Relaxed structures: Zr6GeSb2

One point defect at a time was put into Zr6GeSb2: Sb vacancy; Zr-on-Sb antisite. The perfect cell has 27 atoms. Its lattice was held, and the atoms relaxed.

Zr6GeSb2 (P31m), relaxed in r2SCAN:
{"group": "P31m", "cell": {"a": 7.587, "c": 3.957}, "sites": [["Ge", "1a", 0, 0, 0.9996], ["Sb", "2b", "1/3", "2/3", 0.5002], ["Zr", "3c", 0, 0.3994, 0.0003], ["Zr", "3c", 0, 0.7551, 0.4996]]}

Zr6GeSb2 (P31m), relaxed in PBEsol:
{"group": "P31m", "cell": {"a": 7.521, "c": 3.904}, "sites": [["Ge", "1a", 0, 0, 0.0003], ["Sb", "2b", "1/3", "2/3", 0.4998], ["Zr", "3c", 0, 0.2458, 0.5003], ["Zr", "3c", 0, 0.6005, 0.9997]]}

A neutral Sb vacancy in Zr6GeSb2 (P31m), 27-atom cell, relaxed in r2SCAN:
{"group": "R3", "cell": {"a": 13.141, "c": 11.87}, "sites": [["Ge", "9b", 0.0028, 0.339, 0.6665], ["Sb", "3a", 0, 0, 0.4989], ["Sb", "3a", 0, 0, 0.8362], ["Sb", "9b", 0.0024, 0.6684, 0.8332], ["Zr", "9b", 0.0677, 0.8646, 0.3375], ["Zr", "9b", 0.0677, 0.8633, 0.9951], ["Zr", "9b", 0.0688, 0.8661, 0.6675], ["Zr", "9b", 0.1622, 0.415, 0.4973], ["Zr", "9b", 0.1627, 0.4138, 0.1688], ["Zr", "9b", 0.1744, 0.435, 0.8335]]}

A neutral Sb vacancy in Zr6GeSb2 (P31m), 27-atom cell, relaxed in PBEsol:
{"group": "R3", "cell": {"a": 13.027, "c": 11.713}, "sites": [["Ge", "9b", 0.0033, 0.3402, 0.9997], ["Sb", "3a", 0, 0, 0.1682], ["Sb", "3a", 0, 0, 0.8333], ["Sb", "9b", 0.0033, 0.6686, 0.1665], ["Zr", "9b", 0.0674, 0.8646, 0.6719], ["Zr", "9b", 0.0674, 0.8637, 0.3276], ["Zr", "9b", 0.0696, 0.866, 0.0008], ["Zr", "9b", 0.1627, 0.4151, 0.83], ["Zr", "9b", 0.1634, 0.4141, 0.5029], ["Zr", "9b", 0.177, 0.4393, 0.1667]]}

A neutral Zr-on-Sb antisite in Zr6GeSb2 (P31m), 27-atom cell, relaxed in r2SCAN:
{"group": "R3", "cell": {"a": 13.141, "c": 11.87}, "sites": [["Ge", "9b", 0.0002, 0.3354, 0.0016], ["Sb", "3a", 0, 0, 0.5007], ["Sb", "3a", 0, 0, 0.8448], ["Sb", "9b", 0.0003, 0.6714, 0.4996], ["Zr", "3a", 0, 0, 0.1381], ["Zr", "9b", 0.066, 0.8687, 0.331], ["Zr", "9b", 0.0662, 0.8693, 0.6707], ["Zr", "9b", 0.0721, 0.8565, 0.9977], ["Zr", "9b", 0.163, 0.4137, 0.5031], ["Zr", "9b", 0.1633, 0.4167, 0.1679], ["Zr", "9b", 0.1691, 0.4191, 0.8339]]}

A neutral Zr-on-Sb antisite in Zr6GeSb2 (P31m), 27-atom cell, relaxed in PBEsol:
{"group": "R3", "cell": {"a": 13.027, "c": 11.713}, "sites": [["Ge", "9b", 0.0001, 0.3349, 0.3347], ["Sb", "3a", 0, 0, 0.1772], ["Sb", "3a", 0, 0, 0.8345], ["Sb", "9b", 0.004, 0.6674, 0.4996], ["Zr", "3a", 0, 0, 0.4727], ["Zr", "9b", 0.0663, 0.8687, 0.0039], ["Zr", "9b", 0.0668, 0.8686, 0.6657], ["Zr", "9b", 0.0725, 0.858, 0.3301], ["Zr", "9b", 0.1638, 0.4141, 0.8359], ["Zr", "9b", 0.164, 0.4172, 0.5011], ["Zr", "9b", 0.1698, 0.4212, 0.1674]]}
